Relaxed structures from a DFT study of an N dangling bond (backed by three Ga) near the interface of Si3N4 on the polar faces of GaN

They can include metastable forms and reference structures, such as a clean host or a free molecule. Learned potentials proposed many of the starting structures, and made any amorphous part.

A reaction's end (Ga75H22N146Si50, charge +1), relaxed in r2SCAN:
293
Lattice="11.4786 0 0 -0.4415 11.4701 0 -0.2932 -0.2245 23.9293" pbc="T T T"
H 7.239 10.301 0.014
N 10.17 1.227 0.44
N 0.035 6.632 0.54
N 9.182 4.407 0.683
N 6.989 1.967 0.785
N 3.834 2.717 0.834
N 0.757 3.572 0.834
N 6.131 4.985 0.758
N 3.059 5.78 0.85
N 2.172 8.862 0.814
N 10.54 9.641 0.767
N 4.298 11.092 0.778
N 1.686 0.446 0.857
N 8.302 7.359 0.917
N 5.264 8.08 0.883
N 7.416 10.403 1.002
Ga 8.727 2.51 1.25
Ga 10.129 7.835 1.34
Ga 9.223 10.972 1.315
Ga 6.541 0.277 1.447
Ga 0.333 1.746 1.402
Ga 5.702 3.184 1.406
Ga 10.943 4.89 1.418
Ga 4.753 6.264 1.41
Ga 1.784 7.024 1.361
Ga 0.826 10.115 1.407
Ga 3.454 0.928 1.489
Ga 2.583 4.098 1.464
Ga 7.844 5.565 1.456
Ga 3.926 9.334 1.49
Ga 6.997 8.614 1.555
N 0.364 1.734 3.331
N 8.799 2.506 3.262
N 10.968 4.834 3.335
N 1.692 7.098 3.341
N 10.109 7.853 3.3
N 0.819 10.145 3.336
N 9.22 10.941 3.289
N 6.53 0.201 3.394
N 3.461 0.947 3.4
N 5.652 3.261 3.362
N 2.569 4.006 3.401
N 7.875 5.553 3.374
N 4.813 6.319 3.376
N 3.909 9.367 3.404
N 7.001 8.615 3.455
Ga 1.681 0.455 4.026
Ga 10.083 1.236 3.998
Ga 7.012 1.999 3.964
Ga 3.902 2.747 4.034
Ga 0.805 3.521 4.005
Ga 9.209 4.272 3.983
Ga 6.102 5.034 4.02
Ga 3.025 5.814 3.986
Ga -0.052 6.606 4.016
Ga 8.351 7.338 4.016
Ga 2.127 8.863 4.022
Ga 10.525 9.649 3.976
Ga 7.453 10.427 4.008
Ga 5.231 8.083 4.058
Ga 4.349 11.154 4.061
N 7.007 1.989 5.926
N 0.808 3.51 5.949
N 9.215 4.276 5.928
N 3.02 5.807 5.943
N 10.532 9.651 5.926
N 1.687 0.459 5.967
N 10.095 1.226 5.95
N 3.901 2.743 5.974
N 6.114 5.035 5.956
N -0.066 6.585 5.956
N 8.344 7.347 5.951
N 5.225 8.098 5.986
N 2.127 8.881 5.96
N 7.455 10.417 5.953
N 4.341 11.163 5.994
Ga 6.561 0.211 6.603
Ga 3.45 0.969 6.633
Ga 0.376 1.736 6.636
Ga 8.762 2.496 6.589
Ga 5.675 3.247 6.595
Ga 2.576 4.027 6.605
Ga 10.978 4.791 6.593
Ga 7.884 5.555 6.565
Ga 4.784 6.302 6.602
Ga 1.711 7.088 6.595
Ga 10.103 7.879 6.602
Ga 7.004 8.626 6.578
Ga 3.894 9.372 6.614
Ga 0.807 10.149 6.633
Ga 9.216 10.912 6.612
N 8.759 2.497 8.535
N 5.667 3.238 8.54
N 10.993 4.791 8.539
N 7.88 5.566 8.497
N 4.788 6.289 8.543
N 1.718 7.091 8.531
N 10.11 7.907 8.546
N 6.997 8.628 8.516
N 3.891 9.358 8.547
N 6.547 0.195 8.557
N 3.446 0.968 8.578
N 0.389 1.729 8.598
N 2.577 4.019 8.556
N 0.817 10.15 8.593
N 9.216 10.91 8.566
Ga 9.205 4.302 9.13
Ga -0.054 6.602 9.14
Ga 8.335 7.355 9.122
Ga 5.234 8.083 9.142
Ga 10.085 1.228 9.2
Ga 6.993 1.98 9.191
Ga 3.898 2.753 9.222
Ga 0.833 3.516 9.247
Ga 6.129 5.018 9.159
Ga 3.014 5.802 9.201
Ga 2.135 8.859 9.227
Ga 7.444 10.398 9.189
Ga 4.319 11.141 9.18
Ga 1.707 0.444 9.29
Ga 10.545 9.68 9.289
N 8.346 7.377 11.034
N 10.064 1.242 11.136
N 9.199 4.34 11.05
N 6.142 4.984 11.106
N 3.006 5.801 11.143
N -0.059 6.634 11.056
N 5.246 8.046 11.075
N 4.277 11.093 11.112
N 6.994 1.96 11.155
N 3.897 2.757 11.172
N 0.828 3.527 11.239
N 2.147 8.832 11.179
N 7.431 10.393 11.154
N 1.719 0.428 11.268
N 10.555 9.742 11.316
Ga 6.477 0.154 11.715
Ga 8.774 2.564 11.699
Ga 10.96 4.867 11.654
Ga 7.872 5.622 11.716
Ga 4.798 6.25 11.705
Ga 10.093 7.897 11.733
Ga 6.999 8.586 11.703
Ga 5.669 3.217 11.777
Ga 1.676 7.049 11.817
Ga 3.933 9.281 11.753
Ga 3.492 0.964 11.866
Ga 0.351 1.711 11.856
Ga 2.604 4.052 11.926
Ga 9.127 10.999 11.871
Ga 0.93 10.102 12.011
H 3.768 1.118 13.447
H 0.207 1.516 13.392
N 6.102 -0.015 13.545
N 8.945 2.946 13.55
N 10.794 5.195 13.585
N 8.082 5.772 13.631
N 5.014 6.096 13.6
N 9.999 7.816 13.629
N 6.985 8.279 13.592
N 1.404 7.119 13.739
N 4.06 8.675 13.743
N 2.953 4.267 13.8
N 9.026 -0.014 13.93
N 5.581 3.128 13.864
H -0.014 4.53 14.003
N 1.569 9.808 13.957
H 6.553 3.376 14.087
Si 9.149 4.568 14.081
Si 8.402 7.415 14.147
H 4.265 9.612 14.124
Si 5.497 7.604 14.193
Si -0.216 6.831 14.263
H 0.446 2.654 14.45
Si 4.559 4.642 14.354
Si 2.385 8.328 14.479
H 9.324 10.958 14.479
Si 5.596 1.319 14.57
Si 6.96 11.162 14.615
Si 8.833 1.707 14.709
N 0.552 3.391 15.153
Si 0.896 10.59 15.249
N 7.254 1.362 15.278
Si 2.176 3.895 15.266
N 1.521 0.797 15.506
N 9.204 4.321 15.749
N 10.67 10.635 15.674
N 4.655 0.446 15.903
N 10.094 1.827 15.909
N 3.368 2.728 15.851
N 5.695 7.637 15.905
N 8.47 7.849 15.855
N 6.59 10.162 15.927
N -0.385 6.779 16.015
N 4.713 4.821 16.088
Si 10.613 3.451 16.171
N 2.806 8.032 16.169
Si -0.104 0.796 16.274
Si 3.021 1.165 16.278
H 9.043 5.111 16.359
N 1.956 5.243 16.399
Si 7.039 8.576 16.439
Si 9.806 7.574 16.894
Si 4.377 7.916 16.9
N 1.289 10.02 16.895
Si 5.27 10.851 16.913
Si 4.542 3.329 16.979
H 6.42 2.042 17.06
Si 0.503 5.741 17.149
Si 3.452 5.381 17.201
Si -0.364 10.186 17.293
N 4.25 9.566 17.534
N 11.074 4.197 17.615
Si 2.513 9.157 17.595
N 5.698 2.346 17.721
H 6.806 6.037 17.843
N 2.596 1.337 17.932
N 10.304 8.904 17.939
N -0.145 0.305 18.001
N 9.396 6.425 18.088
N 4.065 6.686 18.102
N 6.857 0.105 18.173
N 3.503 3.99 18.202
N 7.087 8.752 18.154
H 2.036 0.6 18.333
H 8.751 2.128 18.626
N 0.606 6.734 18.589
Si 7.927 5.982 18.794
Si 2.672 2.72 18.932
Si 7.373 10.345 18.877
Si 10.06 3.875 19.048
Si 5.925 1.26 19.147
N 9.637 2.193 19.123
N 8.354 4.416 19.337
N 2.111 8.838 19.335
Si 10.355 0.67 19.405
Si 10.566 6.499 19.368
N 8.978 10.657 19.506
Si 10.112 9.282 19.639
Si 6.503 8.112 19.717
Si 4.276 6.267 19.822
Si 1.607 7.256 19.936
N 4.98 -0.072 19.959
N 1.296 3.018 19.968
N 3.792 2.297 20.142
N 10.926 4.966 20.079
N 5.429 4.894 20.172
N 2.565 5.847 20.274
N 7.501 6.851 20.252
N 9.905 7.758 20.319
N 4.895 7.914 20.276
N 6.64 9.743 20.318
N 6.394 2.463 20.37
Si 7.113 4.028 20.432
N 2.137 0.305 20.515
Si 1.125 4.648 20.605
N -0.027 9.876 20.599
Si 1.718 10.048 20.574
Si 4.893 3.36 20.749
Si 3.771 0.731 20.794
Si 4.785 9.724 20.799
Si 1.121 1.592 21.034
N 10.984 0.926 21.132
H -0.389 10.698 21.098
Si 8.698 7.365 21.468
H 0.161 8.217 21.521
N 0.71 7.358 21.567
N 3.137 9.867 21.681
Si 7.267 10.085 21.912
N 8.36 0.282 22.149
N 7.36 4.296 22.174
N 0.78 4.813 22.322
N 8.218 8.743 22.324
N 4.516 3.633 22.413
N 9.55 6.019 22.366
N 5.536 10.137 22.408
H 7.555 0.822 22.489
N 4.054 0.924 22.482
Si 9.794 1.26 22.477
N 10.112 3.029 22.519
N 1.649 2.248 22.56
H 5.49 6.123 22.56
Si -0.159 6.227 22.642
Si 8.963 4.396 22.833
Si 5.786 4.726 22.934
Si 3.437 2.409 23.037
Si 0.365 3.343 23.036
Si 4.061 10.816 22.95
H 1.936 8.621 23.721
H 10.16 9.387 23.675
H 1.438 0.308 23.77
H 7.953 7.291 23.835
H 5.011 7.91 23.792

A reaction's end (Ga75H22N146Si50, charge +1), relaxed in r2SCAN:
293
Lattice="11.4786 0 0 -0.4415 11.4701 0 -0.2932 -0.2245 23.9293" pbc="T T T"
H 7.253 10.285 0.018
N 10.173 1.231 0.436
N 0.039 6.626 0.539
N 9.187 4.404 0.682
N 6.998 1.967 0.787
N 3.845 2.72 0.84
N 0.761 3.573 0.838
N 6.134 4.984 0.761
N 2.174 8.87 0.849
N 4.308 11.095 0.781
N 3.057 5.781 0.894
N 8.308 7.355 0.922
N 5.271 8.084 0.893
N 10.565 9.634 0.884
N 1.703 0.449 1.004
N 7.429 10.403 1.005
Ga 8.743 2.495 1.251
Ga 10.139 7.876 1.32
Ga 9.269 10.931 1.28
Ga 6.552 0.272 1.446
Ga 0.371 1.712 1.387
Ga 5.707 3.178 1.411
Ga 10.948 4.891 1.421
Ga 4.768 6.271 1.415
Ga 1.774 7.045 1.372
Ga 0.81 10.144 1.433
Ga 3.434 0.92 1.49
Ga 2.579 4.079 1.472
Ga 7.854 5.566 1.459
Ga 3.926 9.341 1.498
Ga 7.011 8.616 1.561
N 8.8 2.508 3.266
N 10.971 4.835 3.339
N 10.105 7.836 3.319
N 9.214 10.946 3.304
N 6.537 0.2 3.397
N 3.486 0.956 3.426
N 0.356 1.749 3.352
N 5.659 3.263 3.367
N 2.573 4.008 3.409
N 7.876 5.55 3.377
N 4.816 6.319 3.38
N 1.696 7.095 3.352
N 3.917 9.368 3.415
N 0.829 10.14 3.406
N 7.006 8.613 3.464
Ga 1.689 0.466 4.01
Ga 10.084 1.233 3.996
Ga 7.018 1.997 3.961
Ga 3.911 2.748 4.039
Ga 0.803 3.521 4.007
Ga 9.213 4.27 3.981
Ga 6.107 5.033 4.02
Ga 3.027 5.813 3.988
Ga -0.054 6.606 4.019
Ga 8.356 7.335 4.017
Ga 2.137 8.861 4.033
Ga 10.518 9.644 3.96
Ga 7.461 10.43 4.006
Ga 5.237 8.086 4.059
Ga 4.358 11.156 4.066
N 7.01 1.989 5.93
N 9.218 4.276 5.932
N 3.025 5.807 5.949
N 10.532 9.648 5.932
N 1.692 0.464 5.973
N 10.097 1.226 5.959
N 3.905 2.747 5.983
N 0.813 3.513 5.958
N 6.117 5.034 5.96
N -0.061 6.582 5.966
N 8.345 7.345 5.959
N 5.229 8.096 5.991
N 2.135 8.877 5.976
N 7.455 10.415 5.959
N 4.347 11.162 6.005
Ga 6.566 0.21 6.601
Ga 3.452 0.969 6.629
Ga 0.381 1.735 6.631
Ga 8.766 2.495 6.586
Ga 5.68 3.246 6.594
Ga 2.579 4.027 6.605
Ga 10.98 4.791 6.593
Ga 7.888 5.554 6.563
Ga 4.787 6.301 6.601
Ga 1.714 7.085 6.597
Ga 10.106 7.88 6.597
Ga 7.008 8.625 6.576
Ga 3.9 9.372 6.616
Ga 0.808 10.152 6.621
Ga 9.22 10.91 6.607
N 8.761 2.496 8.538
N 5.669 3.237 8.545
N 10.995 4.79 8.544
N 7.882 5.565 8.5
N 4.79 6.288 8.548
N 1.72 7.088 8.538
N 10.112 7.905 8.549
N 6.999 8.627 8.519
N 6.551 0.195 8.562
N 3.449 0.969 8.582
N 0.392 1.729 8.602
N 2.58 4.019 8.563
N 3.895 9.357 8.553
N 0.82 10.15 8.593
N 9.218 10.909 8.568
Ga 9.207 4.3 9.125
Ga -0.053 6.601 9.136
Ga 8.337 7.354 9.117
Ga 5.238 8.082 9.138
Ga 10.088 1.227 9.195
Ga 6.996 1.978 9.187
Ga 3.901 2.752 9.217
Ga 0.835 3.515 9.243
Ga 6.132 5.018 9.154
Ga 3.016 5.801 9.199
Ga 2.136 8.86 9.22
Ga 7.448 10.396 9.183
Ga 4.322 11.141 9.175
Ga 1.71 0.443 9.286
Ga 10.548 9.679 9.28
N 9.199 4.338 11.05
N 8.347 7.375 11.033
N 10.067 1.241 11.136
N 6.144 4.983 11.107
N 3.008 5.799 11.149
N -0.058 6.633 11.057
N 5.247 8.044 11.076
N 4.279 11.092 11.112
N 6.995 1.957 11.156
N 3.899 2.756 11.177
N 0.831 3.527 11.243
N 2.147 8.83 11.178
N 7.434 10.391 11.152
N 1.722 0.429 11.273
N 10.557 9.741 11.316
Ga 10.96 4.866 11.647
Ga 6.481 0.149 11.707
Ga 8.776 2.561 11.693
Ga 7.874 5.621 11.707
Ga 4.802 6.25 11.698
Ga 10.093 7.897 11.726
Ga 7.001 8.586 11.696
Ga 3.934 9.28 11.744
Ga 5.674 3.216 11.768
Ga 1.675 7.049 11.809
Ga 3.497 0.961 11.861
Ga 0.351 1.711 11.855
Ga 2.606 4.049 11.914
Ga 9.13 10.998 11.862
Ga 0.929 10.101 12.002
H 3.8 1.126 13.448
H 0.205 1.528 13.394
N 6.106 -0.027 13.539
N 8.938 2.946 13.547
N 10.788 5.193 13.581
N 8.076 5.771 13.628
N 5.011 6.094 13.601
N 9.995 7.81 13.626
N 6.981 8.278 13.588
N 1.405 7.108 13.739
N 4.057 8.67 13.741
N 2.961 4.266 13.809
N 9.027 -0.015 13.927
N 5.583 3.127 13.868
H -0.022 4.527 13.996
N 1.565 9.797 13.954
H 6.558 3.369 14.086
Si 9.145 4.566 14.077
Si 8.396 7.413 14.143
H 4.262 9.609 14.119
Si 5.495 7.607 14.19
Si -0.222 6.825 14.26
H 0.448 2.663 14.448
Si 4.578 4.638 14.36
Si 2.385 8.324 14.475
H 9.328 10.958 14.474
Si 5.598 1.31 14.553
Si 6.963 11.157 14.61
Si 8.832 1.703 14.701
N 0.547 3.399 15.153
Si 0.892 10.585 15.244
N 7.252 1.358 15.269
Si 2.162 3.913 15.279
N 1.522 0.794 15.493
N 9.198 4.324 15.747
N 10.669 10.636 15.664
N 8.461 7.842 15.85
N 4.652 0.457 15.892
N 10.093 1.83 15.899
N 3.35 2.745 15.856
N 5.692 7.636 15.902
N 6.588 10.161 15.923
N -0.389 6.776 16.01
N 4.718 4.823 16.091
Si 10.605 3.453 16.172
N 2.805 8.027 16.167
Si -0.108 0.796 16.266
Si 3.018 1.165 16.265
H 9.035 5.114 16.355
N 1.955 5.255 16.407
Si 7.036 8.575 16.439
Si 9.798 7.568 16.885
Si 4.378 7.917 16.899
N 1.284 10.015 16.889
Si 5.271 10.86 16.907
Si 4.546 3.334 16.981
H 6.424 2.046 17.06
Si 3.454 5.389 17.206
Si 0.494 5.748 17.155
Si -0.37 10.189 17.286
N 4.243 9.572 17.514
N 11.072 4.202 17.613
Si 2.507 9.156 17.594
N 5.693 2.343 17.714
H 6.81 6.028 17.831
N 2.588 1.343 17.917
N 10.287 8.903 17.913
N -0.147 0.31 17.987
N 9.397 6.425 18.088
N 4.072 6.69 18.103
N 6.843 0.109 18.166
N 3.499 3.989 18.195
N 7.078 8.754 18.152
H 2.002 0.616 18.302
H 8.74 2.134 18.635
N 0.6 6.744 18.59
Si 7.925 5.979 18.789
Si 2.673 2.715 18.935
Si 7.363 10.351 18.873
Si 10.059 3.877 19.049
N 9.639 2.197 19.107
Si 5.906 1.261 19.151
N 8.357 4.417 19.337
N 2.128 8.833 19.325
Si 10.357 0.675 19.402
Si 10.563 6.508 19.376
N 8.969 10.664 19.483
Si 10.091 9.283 19.606
Si 6.503 8.116 19.723
Si 4.279 6.271 19.828
Si 1.606 7.263 19.94
N 4.975 -0.078 19.951
N 1.308 3.02 19.973
N 3.822 2.283 20.11
N 10.935 4.969 20.074
N 5.427 4.892 20.162
N 7.497 6.846 20.244
N 2.565 5.852 20.269
N 9.89 7.77 20.317
N 4.894 7.915 20.276
N 6.637 9.748 20.316
N 6.4 2.466 20.363
Si 7.118 4.029 20.437
N 2.139 0.313 20.501
N -0.027 9.894 20.489
Si 1.133 4.649 20.614
Si 1.717 10.056 20.556
Si 3.772 0.725 20.796
Si 4.895 3.358 20.753
Si 4.774 9.725 20.804
Si 1.12 1.586 21.048
H -0.396 10.691 21.023
N 10.981 0.929 21.118
Si 8.692 7.355 21.472
H 0.151 8.225 21.518
N 0.702 7.368 21.554
N 3.13 9.874 21.667
Si 7.246 10.097 21.919
N 8.36 0.279 22.15
N 7.362 4.296 22.173
N 0.782 4.822 22.323
N 8.146 8.714 22.31
N 4.511 3.63 22.411
N 9.553 6.018 22.356
N 5.521 10.143 22.402
H 7.565 0.818 22.516
N 4.066 0.93 22.474
Si 9.805 1.247 22.498
N 10.121 3.028 22.512
N 1.659 2.267 22.553
H 5.487 6.113 22.556
Si -0.156 6.238 22.655
Si 8.969 4.39 22.838
Si 5.787 4.719 22.943
H 0.043 10.242 22.88
Si 3.43 2.399 23.05
Si 0.371 3.345 23.044
Si 4.047 10.821 22.96
H 0.493 10.812 23.1
H 7.949 7.287 23.842
H 5.02 7.917 23.802
H 1.912 8.656 23.755

A reaction's end (Ga75H22N146Si50, charge +1), relaxed in r2SCAN:
293
Lattice="11.4786 0 0 -0.4415 11.4701 0 -0.2932 -0.2245 23.9293" pbc="T T T"
H 7.245 10.299 0.023
N 10.167 1.222 0.439
N 0.042 6.617 0.553
N 9.192 4.401 0.681
N 1.69 0.42 0.825
N 6.997 1.959 0.787
N 3.843 2.705 0.84
N 0.769 3.552 0.84
N 6.137 4.972 0.767
N 2.173 8.849 0.837
N 10.539 9.624 0.797
N 4.313 11.088 0.79
N 3.062 5.77 0.856
N 8.31 7.348 0.929
N 5.269 8.073 0.895
N 7.424 10.398 1.011
Ga 8.737 2.495 1.26
Ga 9.235 10.966 1.334
Ga 0.412 1.665 1.368
Ga 5.698 3.163 1.416
Ga 10.957 4.859 1.431
Ga 4.755 6.256 1.421
Ga 1.796 7.021 1.382
Ga 10.14 7.829 1.368
Ga 0.847 10.175 1.395
Ga 6.54 0.271 1.462
Ga 3.372 0.894 1.462
Ga 2.592 4.082 1.472
Ga 7.85 5.552 1.468
Ga 3.923 9.332 1.5
Ga 7.002 8.608 1.564
N 0.361 1.734 3.337
N 8.8 2.5 3.269
N 10.972 4.825 3.344
N 10.11 7.84 3.319
N 9.224 10.935 3.303
N 6.538 0.194 3.406
N 3.475 0.943 3.406
N 5.658 3.254 3.37
N 2.575 3.998 3.409
N 7.879 5.544 3.382
N 4.818 6.312 3.386
N 1.698 7.084 3.357
N 3.914 9.36 3.415
N 0.818 10.119 3.362
N 7.007 8.608 3.464
Ga 1.685 0.444 3.999
Ga 10.096 1.234 3.999
Ga 7.016 1.993 3.97
Ga 3.905 2.729 4.033
Ga 0.809 3.502 4.004
Ga 9.214 4.263 3.99
Ga 6.105 5.025 4.025
Ga 3.029 5.801 3.994
Ga -0.047 6.595 4.025
Ga 8.354 7.33 4.025
Ga 2.126 8.858 4.028
Ga 10.535 9.643 3.984
Ga 7.459 10.422 4.015
Ga 5.233 8.078 4.063
Ga 4.347 11.154 4.061
N 7.011 1.986 5.935
N 9.218 4.272 5.937
N 10.532 9.645 5.939
N 1.69 0.455 5.965
N 10.096 1.222 5.958
N 3.905 2.741 5.98
N 0.812 3.507 5.956
N 6.117 5.03 5.964
N 3.025 5.803 5.952
N -0.063 6.58 5.967
N 8.346 7.342 5.961
N 5.229 8.093 5.993
N 2.132 8.874 5.973
N 7.457 10.412 5.962
N 4.345 11.158 6.002
Ga 6.562 0.207 6.603
Ga 3.449 0.964 6.626
Ga 0.382 1.73 6.63
Ga 8.766 2.491 6.592
Ga 5.676 3.242 6.597
Ga 2.579 4.021 6.605
Ga 10.983 4.786 6.596
Ga 7.887 5.551 6.569
Ga 4.787 6.298 6.604
Ga 1.715 7.084 6.599
Ga 10.105 7.875 6.606
Ga 7.006 8.622 6.581
Ga 3.897 9.369 6.616
Ga 0.812 10.149 6.627
Ga 9.219 10.91 6.614
N 8.761 2.497 8.543
N 5.669 3.237 8.547
N 10.994 4.79 8.547
N 7.882 5.566 8.504
N 4.79 6.289 8.55
N 1.719 7.089 8.539
N 6.998 8.627 8.523
N 6.549 0.195 8.563
N 3.447 0.968 8.581
N 0.392 1.728 8.602
N 2.579 4.019 8.562
N 10.111 7.905 8.554
N 3.894 9.357 8.554
N 0.82 10.151 8.597
N 9.217 10.91 8.573
Ga 9.207 4.301 9.131
Ga -0.052 6.602 9.141
Ga 8.336 7.355 9.123
Ga 5.236 8.083 9.142
Ga 10.089 1.228 9.198
Ga 6.995 1.979 9.191
Ga 3.9 2.752 9.218
Ga 0.835 3.515 9.244
Ga 6.13 5.018 9.158
Ga 3.015 5.801 9.2
Ga 2.136 8.86 9.223
Ga 7.446 10.397 9.187
Ga 4.32 11.142 9.176
Ga 1.71 0.445 9.288
Ga 10.547 9.68 9.283
N 8.345 7.38 11.04
N 10.067 1.245 11.139
N 9.198 4.342 11.056
N 6.142 4.989 11.109
N 3.006 5.804 11.146
N -0.059 6.638 11.062
N 5.247 8.05 11.08
N 4.278 11.097 11.114
N 6.995 1.962 11.16
N 3.898 2.761 11.175
N 0.829 3.53 11.243
N 2.147 8.835 11.181
N 7.432 10.395 11.156
N 1.724 0.435 11.278
N 10.556 9.746 11.318
Ga 6.48 0.154 11.711
Ga 8.775 2.565 11.699
Ga 10.961 4.87 11.651
Ga 7.871 5.625 11.713
Ga 4.798 6.255 11.703
Ga 10.092 7.902 11.73
Ga 6.999 8.591 11.704
Ga 3.933 9.285 11.748
Ga 5.672 3.223 11.773
Ga 1.677 7.052 11.814
Ga 3.5 0.97 11.859
Ga 0.351 1.717 11.857
Ga 2.604 4.056 11.921
Ga 9.128 11.002 11.862
Ga 0.929 10.107 12.001
H 0.201 1.53 13.396
N 6.097 -0.025 13.542
H 3.828 1.144 13.454
N 8.946 2.951 13.554
N 10.791 5.203 13.587
N 8.079 5.778 13.633
N 5.01 6.104 13.602
N 9.995 7.825 13.632
N 6.981 8.286 13.599
N 1.402 7.126 13.742
N 4.057 8.68 13.748
N 2.95 4.272 13.798
N 9.017 -0.004 13.936
N 5.577 3.138 13.862
H -0.014 4.541 14
N 1.57 9.816 13.957
H 6.548 3.381 14.092
Si 9.146 4.573 14.078
Si 8.398 7.42 14.142
H 4.263 9.621 14.121
Si 5.492 7.61 14.193
Si -0.22 6.839 14.256
H 0.436 2.668 14.443
Si 4.557 4.648 14.35
Si 5.569 1.318 14.544
Si 2.383 8.336 14.477
H 9.316 10.966 14.477
Si 6.951 11.172 14.615
Si 8.82 1.712 14.71
N 0.547 3.394 15.158
Si 0.895 10.6 15.241
N 7.236 1.37 15.269
Si 2.173 3.901 15.261
N 1.52 0.806 15.502
N 9.195 4.329 15.748
N 10.667 10.65 15.669
N 4.641 0.446 15.897
N 10.085 1.835 15.919
N 3.363 2.737 15.852
N 5.687 7.646 15.911
N 8.465 7.858 15.858
N 6.582 10.172 15.931
N -0.387 6.789 16.014
N 4.711 4.832 16.087
Si 10.605 3.461 16.169
N 2.796 8.045 16.176
Si -0.101 0.814 16.263
Si 3.02 1.173 16.276
H 9.031 5.121 16.353
N 1.955 5.251 16.395
Si 7.032 8.587 16.435
Si 9.802 7.573 16.883
Si 4.368 7.926 16.903
N 1.28 10.03 16.894
Si 5.256 10.862 16.906
H 6.407 2.042 17.05
Si 4.539 3.34 16.973
Si 0.505 5.749 17.14
Si 3.45 5.391 17.198
Si -0.369 10.205 17.277
N 4.241 9.575 17.544
N 11.068 4.215 17.61
Si 2.506 9.174 17.596
N 5.691 2.353 17.714
N 2.591 1.344 17.927
H 6.803 6.063 17.853
N 10.301 8.924 17.934
N -0.147 0.309 18.01
N 9.395 6.449 18.1
N 4.054 6.698 18.107
N 6.837 0.121 18.167
N 3.501 4.001 18.2
N 7.092 8.768 18.155
H 2.049 0.6 18.34
H 8.72 2.161 18.633
N 0.614 6.748 18.581
Si 7.924 5.993 18.802
Si 2.673 2.729 18.924
Si 7.344 10.365 18.868
Si 10.056 3.897 19.041
Si 5.904 1.274 19.145
N 9.62 2.221 19.104
N 8.352 4.431 19.337
Si 10.34 0.716 19.389
Si 10.579 6.503 19.36
N 2.061 8.866 19.359
N 8.962 10.692 19.489
Si 10.019 9.301 19.59
Si 6.51 8.126 19.719
Si 4.288 6.268 19.825
Si 1.618 7.249 19.931
N 4.975 -0.082 19.96
N 1.299 3.023 19.957
N 3.806 2.291 20.12
N 10.93 4.976 20.075
N 5.436 4.897 20.167
N 2.58 5.857 20.283
N 7.519 6.875 20.257
N 9.928 7.793 20.321
N 4.904 7.921 20.274
N 6.65 9.755 20.322
N 6.396 2.467 20.364
Si 7.116 4.029 20.438
N 2.135 0.281 20.506
Si 1.126 4.649 20.621
Si 1.79 10.037 20.648
Si 3.777 0.736 20.793
Si 4.893 3.363 20.754
Si 4.805 9.732 20.815
N -0.095 9.916 20.796
Si 1.143 1.603 21.043
H -0.377 10.923 21.027
N 10.997 0.925 21.105
H -0.09 7.926 21.319
N 0.694 7.329 21.54
Si 8.705 7.371 21.48
H -0.402 9.455 21.651
N 3.163 9.843 21.72
Si 7.279 10.11 21.919
N 8.368 0.298 22.135
N 7.371 4.296 22.172
N 0.785 4.805 22.331
N 8.272 8.784 22.299
N 4.52 3.627 22.412
N 9.562 6.027 22.358
N 5.552 10.148 22.411
H 7.567 0.835 22.493
N 4.075 0.924 22.468
Si 9.801 1.26 22.518
N 1.681 2.281 22.532
N 10.131 3.023 22.51
H 5.502 6.109 22.564
Si -0.146 6.204 22.681
Si 8.974 4.388 22.84
Si 5.79 4.712 22.951
Si 4.077 10.828 22.981
Si 3.437 2.394 23.052
Si 0.39 3.329 23.053
H 1.943 8.62 23.745
H 10.128 9.374 23.711
H 7.966 7.257 23.848
H 5.01 7.898 23.804
